Relaxed point defects in MgHg2Cd2Te5 (I-4m2)

Each is one defect in a periodic cell, named by the atoms that it adds and removes. Nearby atoms may have rearranged, and its site needn't be the most stable one. Unless it was free, the lattice is the bulk crystal's, which may come from another functional.

One interstitial H atom (Cd10HHg10Mg5Te25, charge +1), loosely relaxed in r2SCAN+rVV10:
51
Lattice="9.2116 4.6058 0 4.6058 -9.2116 0 2.3029 2.3029 -16.217" pbc="T T T"
Te 6.907 -4.605 -14.68
Te 11.508 -4.609 -14.673
Te 6.93 -0.006 -14.676
Te 11.519 -0.002 -14.661
Te 11.51 4.605 -14.654
Cd 9.198 -4.58 -13.064
Cd 4.628 -0.012 -13.072
Cd 13.833 0.021 -13.06
Cd 9.22 0.009 -13.036
Cd 9.196 4.599 -13.048
Te 4.569 -2.297 -11.413
Te 9.241 -2.3 -11.41
Te 13.758 -2.292 -11.423
Te 4.685 2.308 -11.443
Te 9.214 2.308 -11.4
Hg 2.324 1.746 -10.135
Hg 6.901 -2.188 -9.891
Hg 11.497 2.286 -9.751
Hg 11.491 -2.3 -9.705
Hg 6.951 2.275 -9.728
H 6.846 -5.703 -8.83
Te 11.514 -4.617 -8.128
Te 6.922 -0.006 -8.105
Te 11.495 0.003 -8.107
Te 2.298 -0.057 -8.049
Te 6.902 -4.284 -7.883
Hg 4.648 -0.002 -6.465
Hg 9.351 -4.632 -6.353
Hg 9.211 0.006 -6.447
Hg 9.155 4.604 -6.446
Hg 4.456 -4.594 -6.347
Te 4.602 -6.922 -4.812
Te 4.593 -2.27 -4.787
Te 9.217 -2.285 -4.809
Te 4.604 2.27 -4.801
Te 9.21 2.305 -4.823
Cd 6.9 -6.903 -3.179
Cd 2.28 -2.291 -3.17
Cd 6.915 -2.3 -3.182
Cd 11.515 -2.299 -3.176
Cd 6.917 2.299 -3.184
Te 6.919 -4.602 -1.562
Te 11.513 -4.609 -1.562
Te 6.917 0 -1.556
Te 11.515 0.004 -1.556
Te 2.298 0.009 -1.55
Mg 4.613 -4.603 -0.02
Mg 9.218 -4.604 -0.006
Mg 4.609 -0.003 -0.013
Mg 9.216 0 0.001
Mg 9.205 4.596 -0.006

One interstitial H atom (Cd20HHg20Mg10Te50, charge -1), relaxed in r2SCAN+rVV10:
101
Lattice="13.8174 -4.6058 0 -4.6058 -13.8174 0 2.3029 2.3029 -16.217" pbc="T T T"
Mg 6.923 -11.638 -16.177
Mg -2.256 -11.466 -16.202
Mg 11.502 -11.382 -16.175
Mg 2.285 -6.895 -16.211
Mg 6.871 -6.947 -16.192
Mg 2.326 -2.291 -16.195
Mg 6.897 -2.302 -16.198
Te 6.919 -14.092 -14.881
Te 11.503 -8.929 -14.874
Te 11.514 -13.746 -14.67
Te 6.91 -9.277 -14.669
Te 2.309 -9.211 -14.664
Te 2.294 -4.599 -14.639
Te 6.909 -4.622 -14.648
Te 2.305 0.03 -14.648
Te 6.922 0.003 -14.64
Te 11.515 -4.594 -14.294
Cd 9.108 -13.834 -13.15
Cd 4.739 -13.872 -13.142
Cd 9.313 -9.184 -13.143
Cd -0.129 -4.551 -13.14
Cd -0.007 -9.19 -13.029
Cd 4.618 -9.239 -13.019
Cd 4.604 -4.62 -13.009
Cd 4.612 0.007 -13.013
Cd 9.114 -4.614 -12.867
Cd 13.915 -4.594 -12.869
Te 4.645 -11.581 -11.451
Te 9.213 -11.512 -11.506
Te -0.027 -6.85 -11.457
Te 9.257 -16.038 -11.364
Te 0.01 -11.496 -11.398
Te 9.157 -6.983 -11.356
Te 13.839 -6.957 -11.353
Te 4.608 -6.933 -11.391
Te 4.611 -2.306 -11.388
Te 9.183 -2.25 -11.349
Hg 2.351 -11.572 -9.807
Hg 6.953 -11.492 -9.808
Hg 11.48 -11.539 -9.825
Hg 2.261 -6.891 -9.803
Hg 11.492 -6.89 -9.775
Hg 11.528 -2.323 -9.782
Hg -2.272 -11.45 -9.711
Hg 6.874 -6.971 -9.683
Hg 2.32 -2.358 -9.717
Hg 6.888 -2.267 -9.703
Te 6.934 -13.805 -8.15
Te 2.317 -9.229 -8.186
Te 11.509 -9.232 -8.156
Te 2.3 -13.794 -8.071
Te 6.908 -9.267 -8.073
Te -2.273 -9.161 -8.09
Te 2.323 -4.648 -8.089
Te 6.919 -4.612 -8.118
Te 11.52 -4.603 -8.116
Te 2.316 0.009 -8.146
Hg -0.034 -13.798 -6.458
Hg 4.657 -13.837 -6.49
Hg 9.21 -13.793 -6.481
Hg 0.073 -9.207 -6.488
Hg 4.561 -9.223 -6.475
Hg 9.255 -9.195 -6.467
Hg -0.022 -4.614 -6.498
Hg 4.641 -4.634 -6.457
Hg 9.222 -4.645 -6.468
Hg 13.846 -4.621 -6.491
Te 9.224 -16.116 -4.866
Te 0.003 -2.313 -4.863
Te 4.6 -2.301 -4.851
Te -0.004 -11.497 -4.821
Te 4.586 -11.533 -4.842
Te 9.206 -11.507 -4.82
Te 0.008 -6.913 -4.84
Te 4.609 -6.93 -4.834
Te 9.212 -6.92 -4.811
Te 9.221 -2.315 -4.841
Cd 6.929 -16.102 -3.216
Cd 11.521 -11.551 -3.207
Cd -2.319 -11.516 -3.197
Cd 2.301 -11.516 -3.185
Cd 6.885 -11.531 -3.201
Cd 2.308 -6.897 -3.204
Cd 11.523 -6.912 -3.168
Cd 2.293 -2.316 -3.223
Cd 6.905 -2.272 -3.224
Cd 6.907 -6.916 -3.15
Te -2.272 -13.832 -1.573
Te 2.323 -13.817 -1.553
Te 6.91 -13.822 -1.554
Te 2.279 -9.201 -1.559
Te 6.817 -9.246 -1.572
Te 11.609 -9.246 -1.596
Te 2.308 -4.601 -1.558
Te 6.826 -4.566 -1.598
Te 11.628 -4.578 -1.597
Te -2.322 -9.226 -1.546
H 9.22 -6.904 -1.291
Mg 9.22 -8.536 -0.323
Mg 9.224 -5.273 -0.337
Mg 0.021 -13.826 -0.001

One interstitial Na atom (Cd20Hg20Mg10NaTe50, charge +1), relaxed in r2SCAN+rVV10:
101
Lattice="13.8174 -4.6058 0 -4.6058 -13.8174 0 2.3029 2.3029 -16.217" pbc="T T T"
Mg 11.512 -16.113 -16.212
Mg 11.507 -11.509 -16.197
Mg 2.307 -6.904 -16.2
Te 6.918 -13.819 -14.658
Te 11.51 -13.814 -14.65
Te 2.292 -9.214 -14.655
Te 6.89 -9.216 -14.66
Te 11.519 -9.195 -14.65
Te 2.289 -4.591 -14.651
Te 6.91 -4.6 -14.689
Te 11.533 -4.604 -14.658
Te 2.297 0.005 -14.654
Te 6.927 0.008 -14.669
Cd 4.609 -4.645 -13.055
Cd 9.216 -4.559 -13.058
Cd 4.616 0.053 -13.055
Cd 4.618 -13.81 -13.019
Cd 9.212 -13.815 -13.013
Cd 9.202 -9.26 -13.046
Cd -0.007 -9.218 -13.014
Cd 4.591 -9.22 -13.013
Cd -0.006 -4.605 -13.002
Cd 13.822 -4.602 -13.005
Te 9.086 -6.905 -11.468
Te 4.736 -2.297 -11.47
Te 9.223 -16.117 -11.39
Te 0.004 -11.511 -11.375
Te 4.608 -11.517 -11.387
Te 9.211 -11.52 -11.377
Te -0.01 -6.912 -11.395
Te 4.581 -6.911 -11.388
Te 13.817 -6.906 -11.352
Te 9.238 -2.296 -11.386
Hg 11.311 -6.898 -9.865
Hg 2.504 -2.303 -9.874
Hg -2.304 -11.507 -9.754
Hg 2.311 -11.512 -9.75
Hg 6.903 -11.515 -9.75
Hg 11.516 -11.518 -9.758
Hg 2.275 -6.924 -9.752
Hg 11.542 -2.285 -9.751
Hg 6.842 -6.914 -9.705
Hg 6.976 -2.294 -9.704
Te 2.303 -13.804 -8.105
Te 6.899 -13.814 -8.112
Te -2.302 -9.208 -8.118
Te 2.316 -9.211 -8.112
Te 6.913 -9.223 -8.107
Te 11.521 -9.201 -8.112
Te 2.297 -4.598 -8.112
Te 6.911 -4.605 -8.101
Te 11.527 -4.608 -8.108
Na 0.001 -2.306 -8.111
Te 2.296 -0.01 -8.109
Hg 0.015 -13.848 -6.466
Hg 4.604 -13.813 -6.467
Hg 9.206 -13.753 -6.511
Hg 0.005 -9.283 -6.513
Hg 4.611 -9.223 -6.468
Hg 9.199 -9.187 -6.464
Hg 4.613 -4.61 -6.46
Hg 9.208 -4.609 -6.459
Hg -0.002 -4.814 -6.355
Hg 13.822 -4.411 -6.341
Te -0.004 -2.308 -4.87
Te 9.21 -15.995 -4.751
Te 0.001 -11.542 -4.831
Te 4.605 -11.517 -4.833
Te 9.209 -11.491 -4.832
Te -0.001 -7.039 -4.752
Te 4.609 -6.916 -4.841
Te 9.209 -6.9 -4.828
Te 4.607 -2.318 -4.828
Te 9.208 -2.302 -4.842
Cd 6.859 -16.113 -3.164
Cd -2.263 -11.519 -3.159
Cd 2.31 -11.528 -3.204
Cd 6.901 -11.511 -3.202
Cd 11.472 -11.512 -3.16
Cd 2.351 -6.918 -3.167
Cd 6.905 -6.907 -3.205
Cd 11.513 -6.906 -3.213
Cd 2.301 -2.306 -3.217
Cd 6.912 -2.314 -3.207
Te -2.309 -13.838 -1.562
Te 2.302 -13.831 -1.574
Te 2.302 -9.231 -1.555
Te 6.914 -9.209 -1.571
Te 11.522 -9.195 -1.562
Te 2.299 -4.598 -1.571
Te 6.918 -4.611 -1.568
Te 11.522 -4.615 -1.568
Te 6.904 -13.802 -1.549
Te -2.306 -9.212 -1.536
Mg 0.004 -13.811 -0.01
Mg 4.595 -13.821 0
Mg 4.616 -9.222 -0.01
Mg 9.213 -9.203 -0.006
Mg 0.005 -4.597 0.001
Mg 4.61 -4.59 -0.02
Mg 9.219 -4.604 -0.004

One interstitial Cl atom (Cd10ClHg10Mg5Te25, charge +1), relaxed in r2SCAN+rVV10:
51
Lattice="9.2116 4.6058 0 4.6058 -9.2116 0 2.3029 2.3029 -16.217" pbc="T T T"
Mg 11.462 6.756 -16.14
Cl 10.743 4.343 -15.816
Te 6.89 -4.542 -14.822
Te 7.073 0.02 -14.814
Te 11.57 0.078 -14.757
Te 11.592 -4.558 -14.631
Te 2.807 0.963 -13.468
Cd 9.163 -4.579 -13.159
Cd 9.317 -0.05 -13.117
Cd 13.879 0.014 -13.13
Cd 5.151 -0.428 -12.947
Cd 9.162 4.792 -12.792
Te 9.155 -2.311 -11.47
Te 4.356 2.301 -11.507
Te 9.241 2.292 -11.528
Te 4.644 -2.48 -11.25
Te 13.618 -2.105 -11.277
Hg 11.456 2.323 -9.75
Hg 6.727 -6.772 -9.687
Hg 7.007 -2.372 -9.688
Hg 11.305 -2.215 -9.669
Hg 7.261 2.23 -9.588
Te 11.366 -4.621 -8.198
Te 2.196 0.043 -8.194
Te 6.806 -0.047 -8.112
Te 11.357 0.059 -8.079
Te 6.862 -4.584 -8.002
Hg 9.093 4.582 -6.57
Hg 4.463 -4.655 -6.492
Hg 4.447 0.025 -6.518
Hg 9.178 -4.706 -6.393
Hg 9.074 0.039 -6.398
Te 4.533 -6.96 -4.896
Te 4.48 -2.318 -4.949
Te 9.177 -2.327 -4.895
Te 4.536 2.235 -4.801
Te 9.109 2.354 -4.841
Cd 6.803 -2.456 -3.398
Cd 2.237 -2.258 -3.262
Cd 6.797 -6.999 -3.217
Cd 11.461 -2.31 -3.249
Cd 6.841 2.308 -3.164
Te 6.723 -0.156 -1.797
Te 11.477 0.029 -1.664
Te 6.913 -4.659 -1.649
Te 11.487 -4.565 -1.592
Te 2.224 -0.044 -1.517
Mg 9.068 -0.13 -0.349
Mg 4.591 -4.578 -0.162
Mg 4.58 0.095 -0.055
Mg 9.193 -4.587 -0.046

One interstitial Cl atom (Cd10ClHg10Mg5Te25, atomic moments summing to 0.6 μB), relaxed in r2SCAN+rVV10:
51
Lattice="9.2116 4.6058 0 4.6058 -9.2116 0 2.3029 2.3029 -16.217" pbc="T T T"
Mg 11.434 6.776 -16.164
Te 6.909 -4.538 -14.77
Te 11.572 -4.585 -14.675
Te 6.971 0.026 -14.708
Te 11.532 0.077 -14.69
Te 2.496 0.877 -13.622
Cd 9.196 -4.629 -13.11
Cd 13.883 -0.007 -13.082
Cd 9.252 -0.009 -13.04
Cd 4.952 -0.148 -12.832
Cd 9.108 4.668 -12.831
Te 9.173 -2.327 -11.448
Te 9.173 2.275 -11.388
Te 4.629 -2.414 -11.304
Te 13.642 -2.172 -11.274
Te 4.604 2.35 -11.346
Hg 6.817 -6.842 -9.764
Hg 11.475 2.345 -9.762
Hg 6.963 -2.303 -9.704
Hg 11.348 -2.21 -9.662
Hg 6.895 2.389 -9.698
Te 2.27 0.04 -8.157
Te 6.901 -4.595 -8.083
Te 11.483 -4.547 -8.082
Te 6.87 0.03 -8.135
Te 11.378 0.075 -8.076
Hg 4.53 -4.667 -6.569
Hg 4.575 -0.007 -6.511
Hg 9.213 4.564 -6.491
Hg 9.197 -4.683 -6.442
Hg 9.096 0.05 -6.406
Te 4.454 -2.354 -4.954
Te 4.585 -6.928 -4.885
Te 9.158 -2.324 -4.894
Te 4.542 2.252 -4.82
Te 9.11 2.332 -4.777
Cd 6.775 -2.525 -3.422
Cd 11.477 -2.316 -3.301
Cd 6.836 -6.986 -3.196
Cd 2.24 -2.287 -3.206
Cd 6.81 2.285 -3.124
Te 6.682 -0.237 -1.823
Te 11.529 -0.029 -1.656
Te 6.899 -4.66 -1.595
Te 11.443 -4.535 -1.606
Te 2.229 -0.034 -1.514
Mg 9.08 -0.247 -0.42
Mg 4.588 -4.558 -0.073
Cl 8.609 2.028 -0.1
Mg 9.186 -4.561 -0.012
Mg 4.579 0.03 -0.045

One interstitial Cl atom (Cd20ClHg20Mg10Te50, charge -1), relaxed in r2SCAN+rVV10:
101
Lattice="13.8174 -4.6058 0 -4.6058 -13.8174 0 2.3029 2.3029 -16.217" pbc="T T T"
Mg 11.802 -6.887 -16.143
Mg 2.028 -2.32 -16.148
Cl 13.823 -6.909 -14.8
Te 6.945 -13.754 -14.683
Te 11.52 -13.812 -14.681
Te 2.28 -9.272 -14.691
Te 11.386 -9.322 -14.66
Te 6.864 -9.183 -14.667
Te 2.385 -4.766 -14.665
Te 6.909 -4.606 -14.681
Te 11.436 -4.443 -14.661
Te 6.962 -0.022 -14.683
Te 2.428 0.123 -14.676
Cd -0.023 -4.626 -13.088
Cd 13.849 -4.594 -13.092
Cd 4.656 -13.834 -13.041
Cd 9.234 -13.797 -13.019
Cd -0.007 -9.212 -13.028
Cd 4.557 -9.204 -13.029
Cd 9.142 -9.239 -12.996
Cd 4.633 -4.649 -13.014
Cd 9.184 -4.57 -13.015
Cd 4.678 0.035 -13.027
Te 9.223 -16.113 -11.415
Te 0.044 -11.5 -11.382
Te 4.618 -11.523 -11.418
Te 9.197 -11.523 -11.351
Te -0.002 -6.915 -11.394
Te 4.63 -6.934 -11.367
Te 9.255 -6.902 -11.404
Te 4.561 -2.299 -11.434
Te 9.166 -2.282 -11.373
Te 13.825 -6.915 -11.348
Hg -2.294 -11.483 -9.794
Hg 6.974 -6.952 -9.769
Hg 2.296 -6.891 -9.766
Hg 6.818 -2.252 -9.772
Hg 11.514 -2.335 -9.809
Hg 2.346 -11.541 -9.743
Hg 6.88 -11.493 -9.722
Hg 11.529 -11.52 -9.742
Hg 11.557 -6.912 -9.716
Hg 2.28 -2.333 -9.722
Te 6.872 -13.845 -8.159
Te 6.864 -4.6 -8.182
Te 2.358 0.022 -8.161
Te 2.299 -13.817 -8.079
Te -2.296 -9.221 -8.109
Te 2.365 -9.215 -8.144
Te 6.917 -9.208 -8.081
Te 11.509 -9.224 -8.097
Te 2.34 -4.626 -8.092
Te 11.51 -4.589 -8.113
Hg 9.146 -4.561 -6.564
Hg 13.876 -4.576 -6.562
Hg 9.164 -13.869 -6.541
Hg 4.624 -13.813 -6.457
Hg 0.061 -9.261 -6.547
Hg 0.007 -4.616 -6.486
Hg -0.014 -13.833 -6.442
Hg 4.61 -9.181 -6.433
Hg 9.229 -9.235 -6.43
Hg 4.646 -4.657 -6.444
Te 9.207 -16.134 -4.854
Te 9.172 -11.578 -4.884
Te 0.074 -6.957 -4.907
Te 9.158 -6.86 -4.91
Te 0.051 -2.269 -4.921
Te 0.008 -11.512 -4.839
Te 4.652 -11.509 -4.824
Te 4.619 -6.913 -4.762
Te 4.568 -2.329 -4.832
Te 9.195 -2.314 -4.848
Cd 11.542 -11.599 -3.376
Cd 11.517 -6.831 -3.389
Cd 6.899 -16.164 -3.227
Cd -2.307 -11.481 -3.224
Cd 2.326 -11.526 -3.237
Cd 6.943 -11.464 -3.152
Cd 6.952 -6.958 -3.151
Cd 2.284 -6.859 -3.153
Cd 2.266 -2.369 -3.175
Cd 6.883 -2.301 -3.238
Te 11.519 -9.211 -1.949
Te -2.287 -13.812 -1.629
Te 2.306 -13.822 -1.589
Te 6.894 -13.841 -1.615
Te -2.288 -9.193 -1.585
Te 2.36 -9.228 -1.599
Te 6.867 -4.593 -1.594
Te 11.509 -4.637 -1.59
Te 7.054 -9.212 -1.47
Te 2.169 -4.607 -1.473
Mg -4.576 -13.779 -0.055
Mg -0.006 -13.859 -0.04
Mg 4.613 -13.768 -0.028
Mg 9.192 -13.84 -0.046
Mg 0.051 -9.289 -0.049
Mg 4.669 -9.2 -0.031
Mg 4.554 -4.617 -0.034
Mg 9.178 -4.524 -0.045

One interstitial B atom (BCd10Hg10Mg5Te25, charge +3), loosely relaxed in r2SCAN+rVV10:
51
Lattice="9.2116 4.6058 0 4.6058 -9.2116 0 2.3029 2.3029 -16.217" pbc="T T T"
Mg 11.565 -2.287 -16.183
Te 6.996 -4.558 -14.755
Te 11.526 0.071 -14.667
Te 11.453 4.597 -14.668
Te 11.544 -4.601 -14.628
Te 6.917 0.058 -14.649
Cd 9.233 -0.306 -13.191
Cd 13.912 0.148 -13.204
Cd 9.228 -4.476 -13.067
Cd 4.56 0.111 -13.141
Cd 9.211 4.662 -13.001
Te 4.73 -2.201 -11.535
Te 13.807 -2.143 -11.546
Te 4.401 2.377 -11.501
Te 9.201 -2.294 -11.281
Te 9.158 2.543 -10.981
Hg 11.824 1.75 -9.989
Hg 11.616 -2.307 -9.888
Hg 6.751 -7.138 -9.845
Hg 6.843 -2.461 -9.741
Hg 6.321 2.19 -9.621
B 9.237 3.836 -9.197
Te 6.981 -4.783 -8.232
Te 11.97 -4.731 -8.236
Te 1.947 -0.277 -8.249
Te 6.823 -0.107 -8.169
Te 11.514 -0.161 -8.059
Hg 4.712 -4.562 -6.628
Hg 9.119 0.078 -6.583
Hg 8.8 -4.508 -6.185
Hg 5.001 -0.07 -6.093
Hg 9.402 4.721 -5.852
Te 9.259 -2.182 -4.859
Te 4.577 -2.421 -4.804
Te 9.198 2.215 -4.784
Te 4.585 2.329 -4.817
Te 4.638 -6.665 -4.709
Cd 6.935 -2.313 -3.199
Cd 6.89 2.353 -3.152
Cd 6.929 -6.913 -3.069
Cd 2.282 -2.34 -3.14
Cd 11.514 -2.29 -3.129
Te 2.325 -0.04 -1.557
Te 6.879 0.007 -1.623
Te 6.976 -4.565 -1.537
Te 11.537 -4.582 -1.548
Te 11.498 0 -1.51
Mg 9.15 0.038 -0.054
Mg 4.633 -4.539 -0.05
Mg 0.024 -0.002 -0.005
Mg 4.633 0.042 -0.017

One interstitial B atom (BCd10Hg10Mg5Te25, charge +1), loosely relaxed in r2SCAN+rVV10:
51
Lattice="9.2116 4.6058 0 4.6058 -9.2116 0 2.3029 2.3029 -16.217" pbc="T T T"
Te 6.871 0.012 -14.806
Te 6.853 -4.594 -14.736
Te 11.539 -4.515 -14.719
Te 11.446 0.063 -14.67
Te 11.656 4.622 -14.726
Cd 9.137 -4.411 -13.152
Cd 9.361 4.672 -13.178
Cd 9.082 0.001 -13.116
Cd 13.768 0.138 -13.096
Cd 4.722 0.071 -13.021
Te 13.849 -2.2 -11.507
Te 4.415 -2.221 -11.415
Te 9.271 -2.197 -11.392
Te 8.932 2.325 -11.424
Te 4.89 2.407 -11.395
B 6.929 3.179 -11.288
Hg 11.603 -3.887 -10.854
Hg 6.844 -2.546 -10.102
Hg 6.468 -6.762 -9.465
Hg 11.713 2.209 -9.244
Te 11.502 -0.381 -8.472
Hg 6.912 2.446 -8.386
Te 6.964 -0.219 -8.148
Te 2.317 0.071 -8.067
Te 6.932 -4.471 -8.029
Te 11.545 -4.143 -7.861
Hg 4.355 -4.551 -6.656
Hg 9.463 0.002 -6.622
Hg 4.708 -0.027 -6.453
Hg 9.212 -4.515 -6.257
Hg 9.296 4.663 -6.24
Te 4.552 -2.348 -4.892
Te 9.219 2.238 -4.898
Te 4.606 2.292 -4.864
Te 4.65 -6.747 -4.841
Te 9.18 -2.16 -4.783
Cd 11.541 -2.291 -3.258
Cd 6.927 -6.838 -3.206
Cd 2.287 -2.285 -3.221
Cd 6.834 -2.258 -3.222
Cd 6.912 2.312 -3.247
Te 11.532 -4.59 -1.633
Te 6.933 -4.548 -1.589
Te 2.299 0.044 -1.633
Te 6.884 0.037 -1.592
Te 11.498 0.005 -1.619
Mg 4.597 -4.614 -0.101
Mg 9.241 -4.52 -0.056
Mg 9.209 0.017 -0.066
Mg 9.219 4.612 -0.073
Mg 4.581 0.086 -0.049

One interstitial B atom (BCd10Hg10Mg5Te25, charge -1), loosely relaxed in r2SCAN+rVV10:
51
Lattice="9.2116 4.6058 0 4.6058 -9.2116 0 2.3029 2.3029 -16.217" pbc="T T T"
Mg 6.882 -2.183 -16.159
Mg 6.918 2.338 -16.127
Te 11.616 4.657 -14.757
Te 6.914 -4.506 -14.664
Te 11.49 -4.495 -14.686
Te 11.521 0.09 -14.723
Te 7.016 0.069 -14.491
Cd 9.286 4.822 -13.191
Cd 13.819 0.353 -13.06
Cd 9.231 -4.433 -13.003
Cd 4.632 -0.057 -12.946
Cd 9.419 0.007 -12.844
Te 13.848 -2.078 -11.594
Te 4.339 2.386 -11.505
Te 9.225 2.562 -11.526
Te 9.094 -2.268 -11.214
Te 4.162 -2.223 -11.226
Hg 11.614 -2.7 -10.016
Hg 6.514 2.148 -9.881
Hg 6.436 -2.518 -9.713
Hg 6.634 -6.785 -9.598
B 9.829 3.213 -9.407
Te 2.411 -0.169 -8.614
Hg 10.354 1.283 -8.558
Te 7.957 4.198 -8.564
Te 6.989 -0.114 -8.139
Te 7.012 -4.598 -7.97
Te 11.417 -1.014 -7.607
Hg 9.998 -4.167 -7.228
Hg 4.584 -4.561 -6.694
Hg 9.924 5.107 -6.48
Hg 5.013 0.117 -6.156
Hg 8.957 -0.158 -5.846
Te 9.173 2.476 -4.959
Te 4.514 2.574 -5.046
Te 4.476 -2.31 -4.885
Te 4.674 -6.786 -4.642
Te 8.985 -2.6 -4.628
Cd 6.784 2.398 -3.375
Cd 2.172 -2.286 -3.23
Cd 11.399 -2.313 -3.223
Cd 7.087 -6.939 -3.148
Cd 6.686 -2.276 -3.074
Te 11.526 -4.611 -1.564
Te 11.523 0.022 -1.583
Te 6.819 0.135 -1.612
Te 6.855 -4.613 -1.499
Te 2.353 -0.022 -1.522
Mg 9.159 0.067 -0.102
Mg 4.622 -9.116 -0.018
Mg 9.208 -4.517 -0.044

One interstitial B atom (BCd10Hg10Mg5Te25, atomic moments summing to 0.6 μB), loosely relaxed in r2SCAN+rVV10:
51
Lattice="9.2116 4.6058 0 4.6058 -9.2116 0 2.3029 2.3029 -16.217" pbc="T T T"
Te 6.897 0.028 -14.783
Te 6.815 -4.568 -14.748
Te 11.537 -4.485 -14.697
Te 11.646 4.64 -14.749
Te 11.501 0.061 -14.65
Cd 9.109 -4.36 -13.176
Cd 9.359 4.766 -13.162
Cd 9.139 -0.039 -13.104
Cd 4.701 -0.061 -13.041
Cd 13.797 0.082 -12.994
Te 4.885 2.415 -11.625
Te 8.969 2.368 -11.578
Te 9.244 -2.211 -11.356
Te 13.943 -2.225 -11.385
Te 4.433 -2.25 -11.329
B 6.936 3.105 -10.932
Hg 11.613 -3.912 -10.827
Hg 6.849 -2.312 -9.879
Hg 7.119 -6.798 -9.813
Hg 11.325 2.233 -9.468
Hg 6.893 2.41 -8.74
Te 11.435 -0.328 -8.453
Te 2.243 0.091 -8.161
Te 6.934 -4.56 -8.118
Te 6.919 -0.188 -7.915
Te 11.505 -4.15 -7.78
Hg 4.403 -4.595 -6.758
Hg 9.467 -0.032 -6.516
Hg 4.476 -0.082 -6.449
Hg 9.14 -4.549 -6.321
Hg 9.261 4.681 -6.292
Te 4.554 -2.411 -4.889
Te 4.581 2.271 -4.858
Te 9.247 2.272 -4.867
Te 4.658 -6.736 -4.834
Te 9.176 -2.223 -4.733
Cd 6.911 2.317 -3.278
Cd 6.925 -6.818 -3.189
Cd 2.305 -2.294 -3.203
Cd 11.56 -2.288 -3.244
Cd 6.818 -2.235 -3.21
Te 11.541 -4.597 -1.626
Te 6.931 -4.53 -1.561
Te 2.319 0.049 -1.618
Te 11.49 0.003 -1.593
Te 6.88 0.06 -1.573
Mg 4.628 -9.18 -0.076
Mg 4.591 -4.582 -0.088
Mg 9.254 -4.511 -0.047
Mg 9.198 0.015 -0.043
Mg 4.586 0.11 -0.015

One interstitial B atom (BCd10Hg10Mg5Te25, charge +2, atomic moments summing to 0.6 μB), loosely relaxed in r2SCAN+rVV10:
51
Lattice="9.2116 4.6058 0 4.6058 -9.2116 0 2.3029 2.3029 -16.217" pbc="T T T"
Mg 11.567 -2.283 -16.158
Te 6.984 -4.562 -14.802
Te 11.419 4.582 -14.672
Te 11.538 -4.605 -14.615
Te 6.965 0.07 -14.636
Te 11.516 0.07 -14.635
Cd 4.567 0.009 -13.189
Cd 13.926 0.097 -13.204
Cd 9.195 -4.5 -13.079
Cd 9.246 -0.266 -13.079
Cd 9.201 4.629 -12.957
Te 4.866 -2.256 -11.56
Te 4.249 2.31 -11.627
Te 13.745 -2.161 -11.522
Te 9.221 -2.342 -11.261
Te 9.142 2.513 -10.965
Hg 11.887 1.937 -9.991
Hg 6.306 2.295 -9.864
Hg 6.703 -7.126 -9.823
Hg 11.6 -2.392 -9.77
Hg 6.895 -2.398 -9.625
B 9.226 3.765 -9.134
Te 7.006 -4.793 -8.201
Te 11.952 -4.79 -8.175
Te 1.955 -0.275 -8.239
Te 6.826 0.016 -8.205
Te 11.519 -0.119 -8.118
Hg 4.684 -4.631 -6.65
Hg 9.143 0.102 -6.612
Hg 8.89 -4.539 -6.187
Hg 5.014 -0.096 -6.137
Hg 9.348 4.874 -5.928
Te 9.263 -2.182 -4.87
Te 4.565 -2.439 -4.833
Te 4.591 2.291 -4.802
Te 9.215 2.284 -4.842
Te 4.638 -6.589 -4.584
Cd 2.264 -2.34 -3.167
Cd 6.925 -2.326 -3.247
Cd 6.936 2.324 -3.188
Cd 11.473 -2.282 -3.085
Cd 6.966 -6.907 -3.032
Te 6.876 -0.015 -1.639
Te 11.524 -4.613 -1.55
Te 6.989 -4.543 -1.523
Te 2.333 -0.054 -1.546
Te 11.486 0.03 -1.482
Mg 4.639 -4.516 -0.046
Mg 0.018 -0.022 -0.015
Mg 4.643 0.045 -0.015
Mg 9.126 0.023 -0.044

One interstitial N atom (Cd10Hg10Mg5NTe25, charge -3), loosely relaxed in r2SCAN+rVV10:
51
Lattice="9.2116 4.6058 0 4.6058 -9.2116 0 2.3029 2.3029 -16.217" pbc="T T T"
Mg 10.887 2.336 -15.765
Mg 7.539 2.245 -15.744
Te 11.274 -4.483 -14.691
Te 11.787 -0.143 -14.711
N 9.222 2.262 -14.699
Te 6.912 -4.603 -14.648
Te 6.708 -0.241 -14.648
Te 11.673 4.839 -14.643
Cd 9.248 0.459 -13.495
Cd 9.182 4.055 -13.47
Cd 9.139 -4.458 -12.919
Cd 13.898 -0.135 -12.912
Cd 4.588 0.01 -12.869
Te 13.831 -2.592 -11.541
Te 9.195 -2.016 -11.527
Te 4.546 -2.364 -11.305
Te 4.665 2.388 -11.304
Te 9.227 2.265 -11.179
Hg 11.526 -2.268 -9.996
Hg 6.818 -6.882 -9.877
Hg 6.982 -2.232 -9.851
Hg 6.965 2.336 -9.594
Hg 11.475 2.32 -9.566
Te 6.867 -4.571 -8.189
Te 11.499 -4.472 -8.11
Te 11.551 -0.099 -8.099
Te 2.35 0.103 -8.067
Te 6.87 -0.027 -8.018
Hg 9.156 -4.606 -6.566
Hg 4.625 -4.674 -6.456
Hg 9.241 -0.021 -6.466
Hg 9.21 4.667 -6.503
Hg 4.593 -0.039 -6.349
Te 9.23 -2.351 -4.854
Te 9.32 2.341 -4.89
Te 4.562 2.364 -4.856
Te 4.497 -2.382 -4.804
Te 4.619 -6.92 -4.729
Cd 6.959 2.348 -3.367
Cd 6.876 -2.321 -3.297
Cd 6.943 -6.981 -3.084
Cd 11.478 -2.229 -3.12
Cd 2.267 -2.299 -2.997
Te 6.881 0.034 -1.858
Te 6.841 -4.568 -1.58
Te 11.596 -4.643 -1.618
Te 2.575 0.005 -1.43
Te 11.223 -0.017 -1.446
Mg 4.431 -4.683 -0.089
Mg 9.232 -4.622 -0.091
Mg 0.154 0.078 -0.08
